Relaxed surfaces of RbAgCdTe2 (Pnma)

Miller indices refer to the conventional cell with roughly a = 11.1 Å, b = 4.6 Å, c = 11.9 Å. A slab's termination, or an adsorbate's site, needn't be the most stable one. Unless it was free, the lattice is the bulk crystal's, which may come from another functional.

A (001) slab (4 Ag, 4 Cd, 4 Rb and 8 Te atoms), relaxed in r2SCAN+rVV10 with the first 10 atoms held:
20
Lattice="4.7081 0 0 0 11.2959 0 0 0 26.3322" pbc="T T F"
Te 3.531 1.65 10.557
Cd 3.531 4.41 10.717
Ag 1.177 0.664 11.612
Te 1.177 5.476 12.042
Rb 3.531 8.621 12.254
Rb 3.531 2.973 14.078
Te 1.177 11.124 14.29
Ag 1.177 6.312 14.72
Cd 3.531 10.058 15.615
Te 3.531 7.298 15.775
Rb 1.177 2.499 8.043
Te 3.531 5.424 8.033
Cd 1.177 6.674 9.075
Ag 3.531 10.566 9.11
Te 1.177 9.396 9.461
Te 1.177 3.748 16.871
Ag 3.531 4.918 17.222
Cd 1.177 1.026 17.258
Rb 1.177 8.147 18.289
Te 3.531 11.072 18.299

A (001) slab (4 Ag, 4 Cd, 4 Rb and 8 Te atoms), relaxed in r2SCAN+rVV10 with the first 10 atoms held:
20
Lattice="4.7081 0 0 0 11.2959 0 0 0 27.2467" pbc="T T F"
Rb 3.531 2.973 11.471
Te 1.177 11.124 11.683
Ag 1.177 6.312 12.114
Cd 3.531 10.058 13.008
Te 3.531 7.298 13.169
Te 1.177 3.998 14.078
Cd 1.177 1.238 14.238
Ag 3.531 4.984 15.133
Te 3.531 0.172 15.564
Rb 1.177 8.323 15.775
Te 3.531 1.748 7.939
Cd 3.531 4.445 8.429
Ag 1.177 1.227 9.188
Te 1.177 5.796 9.293
Rb 3.531 8.682 9.639
Rb 1.177 2.614 17.607
Te 3.531 5.499 17.953
Ag 3.531 10.069 18.059
Cd 1.177 6.851 18.818
Te 1.177 9.547 19.307

A (111) slab (12 Ag, 12 Cd, 12 Rb and 24 Te atoms), relaxed in r2SCAN+rVV10 with the first 24 atoms held:
60
Lattice="12.2378 0 0 1.8113 13.004 0 0 0 28.7452" pbc="T T F"
Te 2.423 3.622 12.012
Ag 3.782 9.655 12.046
Ag 1.651 6.254 12.603
Te 3.011 12.286 12.638
Rb 10.852 3.5 12.99
Rb 12.033 9.963 13.098
Ag 6.865 2.598 13.613
Cd 9.526 6.852 13.592
Te 9 0.448 13.795
Te 8.224 9.442 13.935
Cd 2.501 1.51 14.003
Te 3.787 7.808 14.099
Te 12.073 6.649 14.646
Cd 13.359 12.947 14.742
Te 7.636 5.014 14.811
Te 5.049 1.004 14.95
Ag 8.996 11.859 15.133
Cd 6.335 7.604 15.153
Rb 3.828 4.493 15.647
Rb 5.008 10.957 15.755
Te 0.612 2.17 16.108
Ag 1.971 8.203 16.142
Ag 12.078 4.801 16.699
Te 13.437 10.834 16.734
Te 2.667 1.113 8.332
Rb 12.792 4.751 8.951
Rb 13.799 11.309 9.045
Ag 5.259 11.723 9.078
Te 10.761 1.772 9.453
Te 10.109 10.77 9.818
Te 5.552 9.262 9.918
Ag 9.112 3.84 10.048
Cd 4.26 2.446 10.12
Cd 11.369 8.314 10.078
Te 1.784 7.897 10.319
Cd 0.991 1.398 10.679
Te 9.339 6.455 10.734
Te 6.857 2.438 10.816
Ag 9.105 0.189 11.03
Cd 8.1 9.139 10.977
Rb 5.609 5.939 11.506
Rb 7.218 12.339 11.866
Rb 8.643 2.117 16.879
Rb 10.252 8.517 17.239
Ag 4.944 1.264 17.716
Cd 7.76 5.317 17.768
Te 9.004 12.018 17.929
Te 6.521 8.001 18.012
Cd 0.821 0.055 18.067
Te 1.838 6.559 18.426
Cd 11.601 12.011 18.625
Cd 4.492 6.143 18.667
Ag 6.748 10.616 18.698
Te 10.308 5.194 18.827
Te 5.752 3.686 18.927
Te 5.099 12.684 19.292
Ag 10.602 2.733 19.668
Rb 2.061 3.148 19.7
Rb 3.069 9.705 19.794
Te 11.382 0.34 20.413

A (010) slab (12 Ag, 12 Cd, 12 Rb and 24 Te atoms), relaxed in r2SCAN+rVV10:
60
Lattice="11.2959 0 0 0 12.2564 0 0 0 27.6703" pbc="T T F"
Te 4.202 0.602 7.594
Te 9.85 5.526 7.594
Rb 8.345 2.112 8
Rb 2.697 4.017 8
Te 5.427 7.997 7.984
Te 11.075 10.387 7.984
Cd 1.628 0.161 8.336
Cd 7.276 5.968 8.336
Ag 0.138 7.71 8.47
Ag 5.786 10.675 8.47
Ag 4.9 1.408 10.132
Ag 10.548 4.72 10.132
Te 0.254 1.958 10.199
Te 5.902 4.171 10.199
Cd 4.505 6.76 10.341
Cd 10.153 11.625 10.341
Te 1.724 6.494 10.385
Rb 8.572 8.464 10.43
Rb 2.924 9.92 10.43
Te 7.372 11.89 10.385
Te 3.989 0.474 12.564
Cd 1.218 0.621 12.597
Cd 6.866 5.507 12.597
Te 9.637 5.654 12.564
Rb 8.34 2.165 12.707
Rb 2.692 3.964 12.707
Ag 0.649 7.581 12.703
Te 5.491 8.09 12.746
Te 11.139 10.294 12.746
Ag 6.297 10.804 12.703
Te 0.157 1.962 14.924
Te 5.805 4.166 14.924
Ag 4.998 1.453 14.967
Ag 10.646 4.675 14.967
Rb 8.604 8.293 14.964
Rb 2.956 10.092 14.964
Te 1.659 6.602 15.106
Cd 4.43 6.749 15.073
Cd 10.077 11.635 15.073
Te 7.307 11.782 15.106
Rb 8.372 2.336 17.24
Rb 2.724 3.792 17.24
Te 3.923 0.366 17.285
Cd 1.143 0.631 17.329
Cd 6.791 5.497 17.329
Te 9.571 5.762 17.285
Ag 0.748 7.536 17.538
Te 5.394 8.086 17.472
Te 11.042 10.299 17.472
Ag 6.396 10.848 17.538
Ag 5.51 1.581 19.2
Ag 11.158 4.547 19.2
Cd 4.02 6.289 19.334
Cd 9.668 12.096 19.334
Te 0.221 1.869 19.687
Te 5.869 4.259 19.687
Rb 8.599 8.24 19.67
Rb 2.951 10.145 19.67
Te 1.446 6.73 20.077
Te 7.094 11.655 20.077

A (012) slab (12 Ag, 12 Cd, 12 Rb and 24 Te atoms), relaxed in r2SCAN+rVV10 with the first 26 atoms held:
60
Lattice="11.2959 0 0 0 15.4559 0 0 0 28.2118" pbc="T T F"
Rb 8.621 10.152 11.683
Cd 6.886 6.523 11.864
Te 9.646 6.65 11.962
Te 3.998 15.099 12.516
Cd 1.238 15.227 12.614
Rb 2.973 11.598 12.795
Te 5.82 4.038 12.924
Ag 10.632 4.379 13.186
Ag 0.664 8.208 13.159
Te 5.476 8.55 13.421
Rb 8.323 0.989 13.55
Cd 10.058 12.817 13.731
Te 7.298 12.944 13.829
Te 1.65 5.937 14.383
Cd 4.41 6.064 14.481
Rb 2.675 2.436 14.662
Te 11.124 10.332 14.79
Ag 4.984 14.502 15.026
Ag 6.312 10.673 15.053
Te 0.172 14.843 15.288
Rb 8.621 7.283 15.417
Cd 6.886 3.655 15.598
Te 9.646 3.782 15.696
Te 3.998 12.231 16.25
Cd 1.238 12.358 16.347
Rb 2.973 8.73 16.528
Te 9.714 9.523 7.603
Rb 8.416 12.878 8.06
Cd 7.188 9.124 8.618
Te 5.8 6.756 9.238
Ag 0.012 10.715 9.571
Te 5.647 11.278 9.636
Ag 10.317 7.902 9.667
Te 7.234 0.369 9.765
Rb 8.402 3.892 9.856
Cd 9.852 0.181 10.504
Te 1.698 8.819 10.656
Cd 4.474 8.926 10.679
Rb 2.511 5.3 10.886
Te 11.111 13.147 11.014
Ag 6.333 13.531 11.255
Te 0.17 2.22 11.503
Ag 5.56 1.661 11.57
Ag 11.208 1.765 16.642
Te 5.818 1.205 16.709
Ag 0.685 5.351 16.957
Te 5.463 5.734 17.198
Rb 8.158 13.582 17.326
Cd 10.122 9.956 17.533
Te 7.346 10.063 17.556
Cd 4.204 3.244 17.708
Te 1.586 3.056 18.447
Rb 2.754 14.989 18.356
Ag 4.669 10.98 18.545
Te 11.295 7.603 18.576
Ag 5.659 8.167 18.64
Te 0.152 12.126 18.974
Cd 1.54 9.757 19.594
Rb 2.768 6.004 20.152
Te 4.066 9.358 20.609

A (011) slab (12 Ag, 12 Cd, 12 Rb and 24 Te atoms), relaxed in r2SCAN+rVV10:
60
Lattice="11.2959 0 0 0 13.1296 0 0 0 29.7391" pbc="T T F"
Rb 8.416 4.844 8.189
Rb 8.528 11.408 8.189
Te 7.173 1.514 8.782
Te 9.771 8.079 8.782
Cd 9.706 1.596 9.781
Cd 7.238 8.161 9.781
Te 0.019 3.822 10.104
Te 5.629 10.386 10.104
Ag 5.655 3.24 10.331
Ag 11.289 9.804 10.331
Te 5.867 5.939 10.89
Te 11.077 12.504 10.89
Ag 10.555 6.455 10.98
Ag 6.389 13.019 10.98
Te 3.983 1.602 11.733
Cd 1.239 1.862 11.737
Te 1.665 8.166 11.733
Cd 4.409 8.427 11.737
Rb 8.401 3.369 12.639
Rb 8.543 9.934 12.639
Rb 2.684 4.948 12.892
Rb 2.964 11.513 12.892
Te 7.305 0.074 13.603
Cd 6.874 6.445 13.582
Te 9.639 6.638 13.603
Cd 10.07 13.01 13.582
Ag 4.948 1.815 14.317
Ag 0.699 8.38 14.317
Te 0.206 2.236 14.466
Te 5.442 8.801 14.466
Te 5.854 4.329 15.273
Te 11.09 10.894 15.273
Ag 10.596 4.749 15.422
Ag 6.347 11.314 15.422
Te 1.657 6.491 16.137
Te 3.991 13.056 16.137
Cd 1.226 0.12 16.157
Cd 4.422 6.684 16.157
Rb 8.332 1.616 16.847
Rb 8.612 8.181 16.847
Rb 2.753 3.196 17.1
Rb 2.895 9.761 17.1
Cd 6.887 4.702 18.002
Te 9.631 4.963 18.006
Cd 10.057 11.267 18.002
Te 7.313 11.528 18.006
Ag 4.907 0.11 18.759
Te 0.219 0.626 18.849
Ag 0.741 6.675 18.759
Te 5.429 7.191 18.849
Ag 0.007 3.325 19.408
Ag 5.641 9.89 19.408
Te 5.666 2.743 19.635
Te 11.277 9.308 19.635
Cd 4.058 4.969 19.958
Cd 1.59 11.534 19.958
Te 1.525 5.05 20.957
Te 4.123 11.615 20.957
Rb 2.768 1.721 21.551
Rb 2.88 8.286 21.551

A (103) slab (12 Ag, 12 Cd, 12 Rb and 24 Te atoms), relaxed in r2SCAN+rVV10 with the first 26 atoms held:
60
Lattice="4.7081 0 0 0 36.0359 0 0 0 29.7336" pbc="T T F"
Te 1.177 18.396 12.772
Te 1.177 31.987 12.751
Te 3.531 14.293 12.868
Te 1.177 25.911 12.943
Te 3.531 21.809 13.039
Te 3.531 8.218 13.061
Cd 3.531 24.458 13.827
Rb 3.531 28.941 13.814
Te 3.531 3.481 13.895
Rb 3.531 34.873 14.02
Ag 3.531 18.965 14.1
Ag 1.177 2.195 14.551
Cd 1.177 8.769 14.669
Cd 3.531 6.022 14.984
Ag 3.531 12.596 15.102
Rb 1.177 15.954 15.634
Ag 1.177 31.862 15.554
Te 1.177 11.31 15.759
Rb 1.177 21.886 15.839
Cd 1.177 26.369 15.826
Te 1.177 6.573 16.593
Te 1.177 29.018 16.614
Te 3.531 24.916 16.71
Te 1.177 0.498 16.785
Te 3.531 18.84 16.902
Te 3.531 32.431 16.881
Rb 1.177 30.745 8.211
Te 3.531 33.427 9.099
Te 3.531 28.821 10.019
Cd 1.177 34.13 10.563
Ag 1.177 27.9 11.042
Cd 3.531 31.389 11.156
Ag 3.531 1.786 11.622
Te 1.177 0.599 11.759
Rb 1.177 5.33 12.006
Ag 1.177 21.174 12.02
Rb 1.177 11.54 12.244
Cd 1.177 15.755 12.268
Rb 3.531 3.367 17.62
Ag 3.531 29.677 17.614
Rb 3.531 9.421 17.725
Cd 3.531 35.13 17.695
Te 3.531 14.088 17.762
Ag 1.177 12.799 18.535
Cd 1.177 19.41 18.492
Ag 3.531 22.919 18.603
Cd 3.531 16.666 18.795
Ag 1.177 6.67 19.465
Rb 1.177 32.606 19.53
Te 1.177 21.942 19.663
Cd 1.177 0.861 19.968
Te 1.177 3.586 20.381
Te 1.177 17.197 20.503
Te 3.531 35.367 20.541
Te 3.531 7.354 20.725
Te 1.177 11.533 21.044
Ag 3.531 4.567 21.147
Cd 3.531 10.004 21.268
Rb 3.531 14.217 21.369
Rb 3.531 19.955 21.391

A (113) slab (16 Ag, 16 Cd, 16 Rb and 32 Te atoms), relaxed in r2SCAN+rVV10 with the first 38 atoms held:
80
Lattice="12.2378 0 0 5.4339 17.8938 0 0 0 26.745" pbc="T T F"
Cd 13.148 13.72 11.018
Te 4.234 8.405 11.111
Te 10.812 4.767 11.243
Te 11.259 11.527 11.26
Ag 8.996 2.738 11.703
Rb 5.008 1.651 11.844
Rb 7.45 10.681 11.765
Cd 13.359 3.884 11.854
Cd 4.313 5.615 11.914
Rb 12.663 7.848 11.925
Te 15.696 13.056 11.862
Te 7.41 14.337 11.906
Rb 15.655 16.712 12.003
Ag 8.676 6.761 12.065
Te 6.86 4.732 12.525
Te 11.847 15.865 12.508
Te 1.199 1.094 12.657
Ag 3.463 10.473 12.842
Cd 9.957 13.673 12.75
Ag 5.594 13.753 13.903
Cd 11.337 10.553 13.995
Te 2.423 5.239 14.088
Te 9 1.601 14.22
Te 9.448 8.361 14.237
Rb 5.639 7.515 14.742
Ag 12.618 17.465 14.68
Cd 11.548 0.717 14.831
Te 13.884 9.889 14.839
Rb 8.631 16.378 14.82
Cd 2.501 2.449 14.891
Rb 10.852 4.682 14.901
Te 5.599 11.171 14.883
Ag 6.865 3.595 15.042
Rb 13.844 13.545 14.98
Te 5.049 1.566 15.501
Te 10.035 12.699 15.485
Te 4.822 15.821 15.634
Cd 8.146 10.507 15.727
Te 12.623 8.265 7.764
Te 5.865 11.656 7.867
Te 12.743 14.597 8.327
Rb 8.762 13.843 8.506
Cd 14.826 16.432 8.562
Rb 14.622 11.331 8.715
Te 5.27 16.187 8.693
Te 9.162 17.451 8.744
Ag 3.46 2.123 8.824
Rb 7.129 4.499 8.935
Rb 11.878 1.833 9.048
Cd 6.162 9.264 8.99
Cd 2.54 7.388 9.114
Ag 11.161 6.499 9.189
Te 8.239 1.055 9.524
Te 8.461 7.805 9.461
Ag 10.689 9.448 9.498
Te 2.916 4.559 9.614
Ag 5.205 13.58 9.744
Cd 11.689 16.877 9.753
Ag 7.277 16.874 10.731
Ag 14.017 7.352 16.014
Cd 9.606 7.349 16.992
Ag 3.851 10.647 17.001
Te 0.706 1.774 17.131
Te 7.622 5.278 17.221
Ag 10.605 14.778 17.247
Te 12.833 16.421 17.284
Cd 6.516 16.838 17.631
Ag 10.134 17.727 17.556
Rb 3.982 4.499 17.697
Rb 8.731 1.834 17.81
Cd 15.132 14.962 17.755
Ag 12.4 4.21 17.921
Te 12.132 6.776 18.001
Rb 6.672 12.896 18.03
Te 3.787 8.039 18.052
Cd 6.469 7.794 18.183
Rb 12.532 10.383 18.239
Te 8.551 9.63 18.418
Te 15.429 12.571 18.878
Te 8.671 15.962 18.981
